Relaxed structures from a DFT study of a free-standing (100) film of 2 cation layers cut from rutile (P42/mnm) SnO2; bare

They can include metastable forms, forms that only their symmetry keeps from distorting, and reference structures, such as a clean host or a free molecule. Many lattices were held, and may come from another functional. Learned potentials proposed many of the starting structures, and made any amorphous part.

A film (4 O and 2 Sn atoms), relaxed in r2SCAN+rVV10:
6
Lattice="3.2005 0 0 0 4.7479 0 0 0 18.4" pbc="T T F"
O 1.629 3.965 6.993
Sn 0.029 4.62 7.996
O 1.63 1.069 8.761
O 0.029 3.444 9.638
Sn 1.63 2.245 10.404
O 0.029 1.591 11.407
